Relaxed structures from a DFT study of Mo(NH)Cl5 adsorbed on Mo/N-terminated β-Mo2N(001)

They can include metastable forms and reference structures, such as a clean host or a free molecule. Learned potentials proposed many of the starting structures, and made any amorphous part.

A slab (Cl5HMo73N37), relaxed in rev-vdW-DF2 with the first 72 atoms held:
116
Lattice="12.0037 0 0 -3.0009 9.0027 0 0 0 27.5" pbc="T T F"
Mo 1.511 1.5 6
Mo 7.512 1.5 6
Mo -1.49 4.501 6
Mo 4.511 4.501 6
Mo 1.51 7.502 6
Mo 7.512 7.502 6
N 0.01 0 6.094
N 6.012 0 6.094
N 3.011 3.001 6.094
N 9.013 3.001 6.094
N 0.01 6.002 6.094
N 6.012 6.002 6.094
Mo 4.511 1.5 6.189
Mo 10.513 1.5 6.189
Mo 1.511 4.501 6.189
Mo 7.512 4.501 6.189
Mo -1.49 7.502 6.189
Mo 4.511 7.502 6.189
Mo 3.011 0 7.997
Mo 9.013 0 7.997
Mo 0.01 3.001 7.997
Mo 6.012 3.001 7.997
Mo 3.011 6.002 7.997
Mo 9.013 6.002 7.997
N 1.511 1.5 8.091
N 7.512 1.5 8.091
N -1.49 4.501 8.091
N 4.511 4.501 8.091
N 1.51 7.502 8.091
N 7.512 7.502 8.091
Mo 0.01 0 8.185
Mo 6.012 0 8.185
Mo 3.011 3.001 8.185
Mo 9.013 3.001 8.185
Mo 0.01 6.002 8.185
Mo 6.012 6.002 8.185
Mo 4.511 1.5 9.993
Mo 10.513 1.5 9.993
Mo 1.511 4.501 9.993
Mo 7.512 4.501 9.993
Mo -1.49 7.502 9.993
Mo 4.511 7.502 9.993
N 3.011 0 10.088
N 9.013 0 10.088
N 0.01 3.001 10.088
N 6.012 3.001 10.088
N 3.011 6.002 10.088
N 9.013 6.002 10.088
Mo 1.511 1.5 10.182
Mo 7.512 1.5 10.182
Mo -1.49 4.501 10.182
Mo 4.511 4.501 10.182
Mo 1.51 7.502 10.182
Mo 7.512 7.502 10.182
Mo 0.01 0 11.99
Mo 6.012 0 11.99
Mo 3.011 3.001 11.99
Mo 9.013 3.001 11.99
Mo 0.01 6.002 11.99
Mo 6.012 6.002 11.99
N 4.511 1.5 12.084
N 10.513 1.5 12.084
N 1.511 4.501 12.084
N 7.512 4.501 12.084
N -1.49 7.502 12.084
N 4.511 7.502 12.084
Mo 3.011 0 12.178
Mo 9.013 0 12.178
Mo 0.01 3.001 12.178
Mo 6.012 3.001 12.178
Mo 3.011 6.002 12.178
Mo 9.013 6.002 12.178
Mo 7.538 7.476 13.947
N -0.005 0.012 14.045
N 9.001 2.992 14.04
N -0.006 5.986 14.041
N 6.029 5.995 14.038
Mo 1.51 7.504 14.045
N 6.02 0.011 14.055
Mo 7.51 1.491 14.112
N 3.005 3.008 14.082
Mo 1.474 1.496 14.194
Mo 4.519 4.547 14.188
Mo 10.496 4.468 14.175
Mo -1.498 7.494 14.239
Mo 4.521 1.488 14.267
Mo 10.533 1.525 14.278
Mo 1.508 4.498 14.266
Mo 7.514 4.501 14.298
Mo 4.487 7.507 14.251
Mo 3.014 0.01 15.925
Mo 0.055 3.002 15.991
Mo 5.993 3.021 16.004
Mo 0.017 5.987 16.027
Mo 2.967 5.997 15.958
Mo 9.07 6.095 15.964
N 7.545 7.519 15.98
Mo 0.123 0.005 16.08
Mo 3.05 3.011 16.062
Mo 9.162 3.056 16.106
Mo 5.912 6.081 16.075
Mo 5.968 8.946 16.111
N 7.565 1.623 16.23
N 1.473 7.498 16.152
Mo 3.001 8.945 16.226
N -1.414 4.548 16.319
N 4.474 4.543 16.335
N 1.565 1.55 16.369
Cl -2.317 7.527 18.033
N 2.944 8.69 18.148
Mo 7.512 0.782 18.202
Cl 5.798 7.476 18.239
Cl 9.437 2.594 18.495
Cl 6.122 2.847 18.473
H 2.423 8.194 18.881
Cl 7.629 0.553 20.528

A slab (Cl5HMo73N37, net moment 1.5 μB), relaxed in rev-vdW-DF2 with the first 72 atoms held:
116
Lattice="12.0037 0 0 -3.0009 9.0027 0 0 0 27.5" pbc="T T F"
Mo 1.511 1.5 6
Mo 7.512 1.5 6
Mo -1.49 4.501 6
Mo 4.511 4.501 6
Mo 1.51 7.502 6
Mo 7.512 7.502 6
N 0.01 0 6.094
N 6.012 0 6.094
N 3.011 3.001 6.094
N 9.013 3.001 6.094
N 0.01 6.002 6.094
N 6.012 6.002 6.094
Mo 4.511 1.5 6.189
Mo 10.513 1.5 6.189
Mo 1.511 4.501 6.189
Mo 7.512 4.501 6.189
Mo -1.49 7.502 6.189
Mo 4.511 7.502 6.189
Mo 3.011 0 7.997
Mo 9.013 0 7.997
Mo 0.01 3.001 7.997
Mo 6.012 3.001 7.997
Mo 3.011 6.002 7.997
Mo 9.013 6.002 7.997
N 1.511 1.5 8.091
N 7.512 1.5 8.091
N -1.49 4.501 8.091
N 4.511 4.501 8.091
N 1.51 7.502 8.091
N 7.512 7.502 8.091
Mo 0.01 0 8.185
Mo 6.012 0 8.185
Mo 3.011 3.001 8.185
Mo 9.013 3.001 8.185
Mo 0.01 6.002 8.185
Mo 6.012 6.002 8.185
Mo 4.511 1.5 9.993
Mo 10.513 1.5 9.993
Mo 1.511 4.501 9.993
Mo 7.512 4.501 9.993
Mo -1.49 7.502 9.993
Mo 4.511 7.502 9.993
N 3.011 0 10.088
N 9.013 0 10.088
N 0.01 3.001 10.088
N 6.012 3.001 10.088
N 3.011 6.002 10.088
N 9.013 6.002 10.088
Mo 1.511 1.5 10.182
Mo 7.512 1.5 10.182
Mo -1.49 4.501 10.182
Mo 4.511 4.501 10.182
Mo 1.51 7.502 10.182
Mo 7.512 7.502 10.182
Mo 0.01 0 11.99
Mo 6.012 0 11.99
Mo 3.011 3.001 11.99
Mo 9.013 3.001 11.99
Mo 0.01 6.002 11.99
Mo 6.012 6.002 11.99
N 4.511 1.5 12.084
N 10.513 1.5 12.084
N 1.511 4.501 12.084
N 7.512 4.501 12.084
N -1.49 7.502 12.084
N 4.511 7.502 12.084
Mo 3.011 0 12.178
Mo 9.013 0 12.178
Mo 0.01 3.001 12.178
Mo 6.012 3.001 12.178
Mo 3.011 6.002 12.178
Mo 9.013 6.002 12.178
Mo 1.523 7.487 13.92
N 0.014 0.007 14.047
N 3.005 3.022 14.034
N 0.007 5.998 14.048
Mo 1.52 1.528 14.139
Mo 7.493 1.468 14.147
N 9.01 2.999 14.064
N 6.022 6 14.057
N 2.989 8.994 14.122
Mo -1.463 4.52 14.188
Mo 4.499 4.48 14.175
Mo 7.554 4.535 14.243
Mo -1.528 7.479 14.233
Mo 7.538 7.478 14.162
Mo 4.518 1.539 14.256
Mo 10.518 1.505 14.259
Mo 1.517 4.51 14.298
Mo 4.504 7.501 14.259
N 1.531 7.501 15.935
Mo 11.975 0.005 16.036
Mo 5.96 2.927 16.016
Mo -0.004 2.995 15.987
Mo 6 5.999 16.043
Mo 8.994 5.977 15.979
Mo 3.038 6.081 15.985
Mo -0.004 8.964 15.961
Mo 6.07 8.967 15.963
Mo 3.006 2.981 16.14
Mo 9.054 3.041 16.051
Mo -0.067 6.034 16.075
Mo 6.001 0.122 16.222
N 1.462 1.496 16.24
N 7.723 1.492 16.243
N 4.521 4.503 16.305
N -1.485 4.511 16.375
N 7.538 7.454 16.351
N 5.636 1.672 17.632
Cl -0.376 7.68 18.074
H 6.466 1.817 18.238
Cl 3.155 7.673 18.307
Cl 3.019 2.685 18.587
Mo 4.331 0.573 18.75
Cl 5.895 1.357 20.362
Cl 3.027 0.199 20.671

A slab (Cl5HMo73N37), relaxed in rev-vdW-DF2 with the first 72 atoms held:
116
Lattice="12.0037 0 0 -3.0009 9.0027 0 0 0 27.5" pbc="T T F"
Mo 1.511 1.5 6
Mo 7.512 1.5 6
Mo -1.49 4.501 6
Mo 4.511 4.501 6
Mo 1.51 7.502 6
Mo 7.512 7.502 6
N 0.01 0 6.094
N 6.012 0 6.094
N 3.011 3.001 6.094
N 9.013 3.001 6.094
N 0.01 6.002 6.094
N 6.012 6.002 6.094
Mo 4.511 1.5 6.189
Mo 10.513 1.5 6.189
Mo 1.511 4.501 6.189
Mo 7.512 4.501 6.189
Mo -1.49 7.502 6.189
Mo 4.511 7.502 6.189
Mo 3.011 0 7.997
Mo 9.013 0 7.997
Mo 0.01 3.001 7.997
Mo 6.012 3.001 7.997
Mo 3.011 6.002 7.997
Mo 9.013 6.002 7.997
N 1.511 1.5 8.091
N 7.512 1.5 8.091
N -1.49 4.501 8.091
N 4.511 4.501 8.091
N 1.51 7.502 8.091
N 7.512 7.502 8.091
Mo 0.01 0 8.185
Mo 6.012 0 8.185
Mo 3.011 3.001 8.185
Mo 9.013 3.001 8.185
Mo 0.01 6.002 8.185
Mo 6.012 6.002 8.185
Mo 4.511 1.5 9.993
Mo 10.513 1.5 9.993
Mo 1.511 4.501 9.993
Mo 7.512 4.501 9.993
Mo -1.49 7.502 9.993
Mo 4.511 7.502 9.993
N 3.011 0 10.088
N 9.013 0 10.088
N 0.01 3.001 10.088
N 6.012 3.001 10.088
N 3.011 6.002 10.088
N 9.013 6.002 10.088
Mo 1.511 1.5 10.182
Mo 7.512 1.5 10.182
Mo -1.49 4.501 10.182
Mo 4.511 4.501 10.182
Mo 1.51 7.502 10.182
Mo 7.512 7.502 10.182
Mo 0.01 0 11.99
Mo 6.012 0 11.99
Mo 3.011 3.001 11.99
Mo 9.013 3.001 11.99
Mo 0.01 6.002 11.99
Mo 6.012 6.002 11.99
N 4.511 1.5 12.084
N 10.513 1.5 12.084
N 1.511 4.501 12.084
N 7.512 4.501 12.084
N -1.49 7.502 12.084
N 4.511 7.502 12.084
Mo 3.011 0 12.178
Mo 9.013 0 12.178
Mo 0.01 3.001 12.178
Mo 6.012 3.001 12.178
Mo 3.011 6.002 12.178
Mo 9.013 6.002 12.178
Mo 1.507 1.482 14.002
N 9.008 3.005 14.026
Mo -1.495 4.533 14.047
N 0.013 5.99 14.007
Mo 7.502 7.503 14.048
N 3.002 9 14.048
N 0.017 0.011 14.054
N 2.996 2.98 14.092
N 5.986 5.984 14.056
Mo 1.517 7.471 14.107
Mo 4.553 1.539 14.239
Mo 7.539 1.52 14.179
Mo 4.496 4.474 14.196
Mo 10.495 1.459 14.253
Mo 7.544 4.504 14.271
Mo 1.542 4.56 14.253
Mo -1.541 7.487 14.253
Mo 4.49 7.494 14.26
Mo 8.961 5.995 15.931
Mo 5.98 8.961 15.944
Mo 6.048 0.064 16.032
Mo 6.03 2.98 15.975
Mo 3.036 5.994 15.979
Mo 6.041 6.013 16.038
N 1.594 1.594 16.07
Mo 9.131 2.953 16.088
Mo 3.145 3.141 16.104
N -1.495 4.636 16.122
Mo 0.006 6.174 16.065
Mo -0.002 0.007 16.22
N 1.668 7.519 16.223
N 7.493 7.524 16.169
N 7.564 1.542 16.331
Mo -0.087 2.97 16.293
Mo -0.009 8.924 16.309
N 4.641 4.58 16.373
Mo 1.258 1.267 18.071
Cl 3.944 1.585 18.068
Cl 1.623 3.903 18.061
Cl -0.341 7.186 18.246
N 8.92 8.939 18.174
Cl 10.244 2.763 18.257
H 8.45 8.487 18.968
Cl 1.325 1.302 20.417

A slab (Cl5HMo73N37, net moment 0.9 μB), relaxed in rev-vdW-DF2 with the first 72 atoms held:
116
Lattice="12.0037 0 0 -3.0009 9.0027 0 0 0 27.5" pbc="T T F"
Mo 1.511 1.5 6
Mo 7.512 1.5 6
Mo -1.49 4.501 6
Mo 4.511 4.501 6
Mo 1.51 7.502 6
Mo 7.512 7.502 6
N 0.01 0 6.094
N 6.012 0 6.094
N 3.011 3.001 6.094
N 9.013 3.001 6.094
N 0.01 6.002 6.094
N 6.012 6.002 6.094
Mo 4.511 1.5 6.189
Mo 10.513 1.5 6.189
Mo 1.511 4.501 6.189
Mo 7.512 4.501 6.189
Mo -1.49 7.502 6.189
Mo 4.511 7.502 6.189
Mo 3.011 0 7.997
Mo 9.013 0 7.997
Mo 0.01 3.001 7.997
Mo 6.012 3.001 7.997
Mo 3.011 6.002 7.997
Mo 9.013 6.002 7.997
N 1.511 1.5 8.091
N 7.512 1.5 8.091
N -1.49 4.501 8.091
N 4.511 4.501 8.091
N 1.51 7.502 8.091
N 7.512 7.502 8.091
Mo 0.01 0 8.185
Mo 6.012 0 8.185
Mo 3.011 3.001 8.185
Mo 9.013 3.001 8.185
Mo 0.01 6.002 8.185
Mo 6.012 6.002 8.185
Mo 4.511 1.5 9.993
Mo 10.513 1.5 9.993
Mo 1.511 4.501 9.993
Mo 7.512 4.501 9.993
Mo -1.49 7.502 9.993
Mo 4.511 7.502 9.993
N 3.011 0 10.088
N 9.013 0 10.088
N 0.01 3.001 10.088
N 6.012 3.001 10.088
N 3.011 6.002 10.088
N 9.013 6.002 10.088
Mo 1.511 1.5 10.182
Mo 7.512 1.5 10.182
Mo -1.49 4.501 10.182
Mo 4.511 4.501 10.182
Mo 1.51 7.502 10.182
Mo 7.512 7.502 10.182
Mo 0.01 0 11.99
Mo 6.012 0 11.99
Mo 3.011 3.001 11.99
Mo 9.013 3.001 11.99
Mo 0.01 6.002 11.99
Mo 6.012 6.002 11.99
N 4.511 1.5 12.084
N 10.513 1.5 12.084
N 1.511 4.501 12.084
N 7.512 4.501 12.084
N -1.49 7.502 12.084
N 4.511 7.502 12.084
Mo 3.011 0 12.178
Mo 9.013 0 12.178
Mo 0.01 3.001 12.178
Mo 6.012 3.001 12.178
Mo 3.011 6.002 12.178
Mo 9.013 6.002 12.178
N 3.014 2.993 14.031
N 3.014 9 14.022
N 0.006 0.001 14.057
Mo 1.511 1.524 14.113
Mo 7.494 1.486 14.136
N 9.016 3.005 14.059
Mo 4.497 4.486 14.119
N 0.005 6.004 14.05
N 6.016 6.002 14.057
Mo 1.525 7.508 14.105
Mo -1.491 4.504 14.166
Mo 7.509 7.506 14.165
Mo 4.528 1.505 14.263
Mo 10.521 1.51 14.267
Mo 1.518 4.509 14.265
Mo 7.513 4.5 14.265
Mo -1.502 7.496 14.263
Mo 4.499 7.498 14.276
Mo 9.029 0.013 15.97
Mo -0.001 3.006 15.973
Mo 6.02 3.009 16.013
Mo -0.017 5.974 16.039
Mo 3.009 5.991 15.963
Mo 6.027 6.023 16.046
Mo 9.016 6.013 15.962
Mo 3.034 0.015 16.083
Mo 3.014 2.99 16.119
Mo 9.035 3.004 16.051
Mo 3.014 8.986 16.125
Mo 8.985 8.978 16.051
N 1.441 1.52 16.211
N 7.546 1.486 16.241
N 4.516 4.526 16.215
N 1.515 7.448 16.2
N 10.49 4.509 16.355
N 7.51 7.493 16.356
N 0.015 8.976 18.068
Cl 6.011 3.072 18.411
Cl 2.655 3.321 18.524
Cl 3.042 8.77 18.545
H -0.54 8.332 18.646
Mo 4.02 1.348 18.9
Cl 2.257 0.862 20.491
Cl 5.122 1.686 20.936
